Relaxed structures: Im-3m Na(100) on Pm-3m KZnF3(100)

1 cell of Na(100) on 1 of KZnF3(100), with [010] along [010]; the film is strained by −3.6% and −3.6% in the plane and +5.9% along its normal. The learned potential PET-MAD placed the film on the substrate, for up to three pairs of terminations. DFT then relaxed up to 6 Å on each side of the interface, with the rest of the substrate held and the rest of the film rigid, and the same atoms of each slab alone.

The interface (F15K5Na6Zn5), relaxed in r2SCAN+rVV10:
31
Lattice="4.0344 0 0 0 4.0344 0 0 0 44.8" pbc="T T F"
F 2.012 2.016 6.907
K 4.032 4.032 7.075
F 2.014 0 8.943
Zn 2.014 2.017 8.9
F 4.032 2.014 8.943
F 2.016 2.016 10.929
K 4.033 4.03 10.966
F 2.017 0 12.945
F 0 2.017 12.945
Zn 2.017 2.017 12.945
K 0 0 14.962
F 2.017 2.017 14.962
F 2.017 0 16.98
F 0 2.017 16.98
Zn 2.017 2.017 16.98
K 0 0 18.997
F 2.017 2.017 18.997
F 2.017 0 20.991
Zn 2.017 2.018 21.013
F 4.033 2.018 20.991
K 0 0.001 22.91
F 2.017 2.018 23.029
F 2.017 0.001 24.933
F 0 2.018 24.934
Zn 2.017 2.018 25.125
Na 0 0.001 26.281
Na 2.019 2.02 28.596
Na 0.003 0.005 30.945
Na 2.021 2.023 33.246
Na 0.004 0.003 35.445
Na 2.027 2.021 37.742

The strained slab of Im-3m Na(100) alone (Na6), relaxed in r2SCAN+rVV10:
6
Lattice="4.0344 0 0 0 4.0344 0 0 0 25.6" pbc="T T F"
Na 0.012 0.015 7.2
Na 2.027 2.033 9.416
Na 0.009 0.017 11.654
Na 2.026 2.035 13.888
Na 0.01 0.015 16.087
Na 2.032 2.033 18.385

The interface (F15K5Na6Zn5), relaxed in r2SCAN+rVV10:
31
Lattice="4.0344 0 0 0 4.0344 0 0 0 44.8" pbc="T T F"
F 4.028 2.02 6.611
F 2.008 4.033 6.609
Zn 2.01 2.018 6.677
K 4.029 4.034 8.595
F 2.013 2.017 8.664
F 2.013 0.002 10.675
Zn 2.013 2.019 10.678
F 4.03 2.017 10.673
K 0 0 12.688
F 2.017 2.017 12.688
F 2.017 0 14.706
F 0 2.017 14.706
Zn 2.017 2.017 14.706
K 0 0 16.723
F 2.017 2.017 16.723
F 2.017 0 18.74
F 0 2.017 18.74
Zn 2.017 2.017 18.74
K 0.001 0.002 20.719
F 2.018 2.019 20.755
F 2.018 0.003 22.738
F 0.001 2.021 22.738
Zn 2.018 2.021 22.78
K 0 0.004 24.595
F 2.017 2.022 24.789
Na 2.013 2.026 27.085
Na 4.027 0.015 29.263
Na 2.006 2.038 31.565
Na 4.022 0.024 33.85
Na 2.005 2.039 36.05
Na 4.028 0.022 38.347
